Relaxed surfaces of Cu2CdI4 (I-42m)

Miller indices refer to the conventional cell with roughly a = 6.0 Å, c = 12.1 Å. A slab's termination, or an adsorbate's site, needn't be the most stable one. Unless it was free, the lattice is the bulk crystal's, which may come from another functional.

A (101) slab (3 Cd, 6 Cu and 12 I atoms), relaxed in r2SCAN+rVV10:
21
Lattice="6.0042 0 0 -3.0021 6.7358 0 0 0 29.4278" pbc="T T F"
I 1.346 6.046 6.921
I 1.663 2.116 8.406
Cu 0.421 4.319 8.489
Cd 5.882 0.049 9.097
I -1.486 4.68 10.072
Cu 2.931 2.668 10.608
I 4.372 0.668 11.394
I 1.338 3.405 12.52
Cu -0.038 1.352 13.324
I -1.388 6.185 13.961
Cd 2.957 4.06 14.714
I 4.617 1.935 15.467
Cu 2.965 0.032 16.103
I 1.338 4.715 16.908
I 1.37 0.716 18.033
Cu 2.931 5.451 18.82
I -1.486 3.44 19.356
Cd 2.88 1.334 20.331
Cu 0.421 3.8 20.939
I 1.663 6.003 21.022
I 1.346 2.073 22.506

A (100) slab (4 Cd, 8 Cu and 16 I atoms), relaxed in r2SCAN+rVV10:
28
Lattice="6.0042 0 0 0 12.0595 0 0 0 26.6701" pbc="T T F"
I 1.374 4.33 7.005
I 4.63 7.73 7.005
Cd 3.002 6.03 8.446
Cu 0.435 3.514 9.175
Cu 5.57 8.546 9.175
I 1.656 1.498 10.112
I 4.348 10.561 10.112
I 4.524 4.563 10.395
I 1.48 7.496 10.395
Cd 0 0 11.831
Cu 2.972 3.004 11.777
Cu 3.033 9.056 11.777
I 1.355 4.45 13.22
I 4.649 7.609 13.22
I 4.358 1.579 13.45
I 1.647 10.48 13.45
Cd 3.002 6.03 14.839
Cu 5.974 3.026 14.893
Cu 0.031 9.033 14.893
I 1.522 1.466 16.275
I 4.482 10.593 16.275
I 4.658 4.531 16.558
I 1.346 7.528 16.558
Cu 3.437 2.516 17.495
Cu 2.567 9.543 17.495
Cd 0 0 18.224
I 4.376 1.7 19.665
I 1.628 10.359 19.665

A (110) slab (4 Cd, 8 Cu and 16 I atoms), relaxed in r2SCAN+rVV10 with the first 14 atoms held:
28
Lattice="7.3745 0 0 -2.4859 6.9429 0 0 0 29.4389" pbc="T T F"
I 6.128 0.877 11.436
Cu 3.687 0 11.635
Cu -1.243 3.471 11.635
I 1.198 4.349 11.834
Cd 0 0 13.758
I 2.583 1.021 13.758
I 4.798 4.167 13.758
I 1.198 4.349 15.681
Cu 3.687 0 15.88
Cu -1.243 3.471 15.88
I 6.128 0.877 16.08
I 2.354 0.696 18.003
Cd 2.444 3.471 18.003
I 5.027 4.493 18.003
I 6.19 0.834 7.031
I 1.163 4.374 7.113
Cu -0.907 3.103 7.971
Cu 1.662 6.751 7.971
I 2.364 0.68 9.505
Cd 2.43 3.482 9.459
I 5.045 4.488 9.505
I 6.007 0.963 19.951
Cu 3.53 0.018 20.251
Cu 6.062 3.614 20.251
I 1.188 4.356 20.36
Cd -1.864 6.505 21.289
I 2.63 0.98 22.445
I 4.852 4.137 22.445

A (001) slab (3 Cd, 6 Cu and 12 I atoms), relaxed in r2SCAN+rVV10:
21
Lattice="6.0042 0 0 0 6.0042 0 0 0 32.4692" pbc="T T F"
I 1.759 1.395 8.314
I 4.246 4.609 8.314
Cu 0 3.002 8.492
Cd 0 0 10.012
I 4.393 1.629 11.643
I 1.611 4.375 11.643
Cu 3.002 0 13.122
Cu 0 3.002 13.148
I 1.384 1.376 14.626
I 4.62 4.628 14.626
Cd 3.002 3.002 16.235
I 4.62 1.376 17.843
I 1.384 4.628 17.843
Cu 3.002 0 19.347
Cu 0 3.002 19.321
I 1.611 1.629 20.826
I 4.393 4.375 20.826
Cd 0 0 22.457
Cu 0 3.002 23.977
I 4.246 1.395 24.155
I 1.759 4.609 24.155

A (101) slab (4 Cd, 8 Cu and 16 I atoms), relaxed in r2SCAN+rVV10 with the first 10 atoms held:
28
Lattice="6.0042 0 0 -3.0021 6.7358 0 0 0 34.8027" pbc="T T F"
I -1.36 6.156 13.923
Cd 3.002 4.06 14.714
I 4.644 1.964 15.504
Cu 3.002 0.023 16.058
I 1.36 4.692 16.863
I 1.36 0.751 17.94
Cu 3.002 5.42 18.745
I -1.36 3.48 19.298
Cd 3.002 1.384 20.089
I 1.642 6.023 20.879
I 1.376 6.055 6.927
I 1.688 2.114 8.414
Cu 0.449 4.32 8.479
Cd 5.901 0.049 9.115
I -1.454 4.679 10.068
Cu 2.967 2.668 10.61
I 4.405 0.672 11.417
I 1.372 3.391 12.526
Cu -0.01 1.352 13.363
Cu -0.01 4.091 21.44
I 1.372 2.053 22.276
I -1.599 4.771 23.386
Cu 2.967 2.775 24.193
I 4.55 0.765 24.735
Cd -0.103 5.394 25.687
Cu 0.449 1.124 26.324
I 1.688 3.329 26.389
I -1.626 6.124 27.876
